Relaxed point defects in Gd3Y13O24 (P1)

Each is one defect in a periodic cell, named by the atoms that it adds and removes. Nearby atoms may have rearranged, and its site needn't be the most stable one. Unless it was free, the lattice is the bulk crystal's, which may come from another functional.

One interstitial Mg atom (Gd6MgO48Y26, net moment 14 μB), relaxed in r2SCAN with the lattice free:
81
Lattice="-6.1607 -8.7264 0.0101 6.1656 -4.375 7.5577 6.1552 -4.385 22.6746" pbc="T T T"
Y -2.717 -4.638 0.494
Y -3.194 -7.571 2.477
Y -3.062 -10.9 3.797
O 0.736 -2.36 3.79
O -1.823 -6.54 3.926
O -3.72 -8.782 4.32
O 2.759 -3.214 5.737
Gd -2.643 -7.508 5.925
Y 0.381 -3.137 5.909
O 0.765 -5.364 5.966
O -0.428 -8.028 6.058
Y 3.084 -5.466 6.135
O -0.619 -10.831 7.578
O 2.495 -7.023 7.705
Y 0.233 -6.683 7.793
Y 3.273 -2.341 7.809
O 3.94 -4.517 8.092
O 0.894 -5.32 9.519
O 0.826 -12.41 9.58
O -0.335 -7.998 9.591
Y -0.047 -10.217 9.673
Y 3.075 -5.902 9.659
O 2.203 -9.833 9.785
O -2.343 -10.141 9.854
O 4.342 -7.792 9.858
O 4.046 -4.578 11.219
Y 3.326 -8.866 11.585
O 2.238 -6.924 11.557
Y 6.317 -4.557 11.579
O -0.401 -11.028 11.804
Y 3.473 -2.49 11.788
Gd 3.378 -5.785 13.195
O 2.23 -9.972 13.303
O 4.34 -7.951 13.384
Y 0.084 -9.905 13.596
O 5.697 -5.322 13.612
O 2.626 -13.268 15.048
Gd 3.005 -8.807 15.23
O 2.535 -6.487 15.196
O -0.534 -11.371 15.31
O 4.2 -10.737 15.375
O 0.512 -8.742 15.64
O 7.175 -6.941 15.573
Y 6.579 -4.698 15.595
Y 3.483 -12.219 16.965
O 3.98 -8.02 17.089
Y 0.255 -10.381 17.293
Y 3.089 -5.894 17.286
O 5.297 -5.485 17.309
O 1.287 -12.34 17.475
Y 6.162 -7.662 17.467
O 3.847 -11.103 18.874
Y 6.199 -10.879 18.928
Y 3.25 -8.893 19.039
O 7.44 -6.596 19.034
Y 6.321 -4.59 19.132
O 5.476 -8.766 19.366
O 5.763 -12.051 20.828
O 1.259 -12.332 20.901
Y 3.416 -11.804 20.889
O 5.282 -5.651 20.853
Gd 6.597 -7.628 20.992
O 2.618 -9.712 21.158
O 8.903 -7.977 21.175
O 3.902 -13.987 21.469
Y 6.497 -10.84 22.693
O 5.579 -8.826 22.653
Gd 6.173 -4.431 22.666
Y 9.448 -6.89 22.965
O 7.214 -6.454 23.027
Mg 4.724 -13.112 23.095
O 4.05 -11.338 23.141
O 3.963 -13.994 24.598
Y 6.531 -7.939 24.598
O 8.917 -8.031 24.799
O 6.913 -10.132 24.909
O 7.134 -13.32 26.389
O 5.32 -15.606 26.716
Y 6.56 -11.199 26.897
O 8.877 -11.043 26.918
Gd 6.538 -14.485 28.338
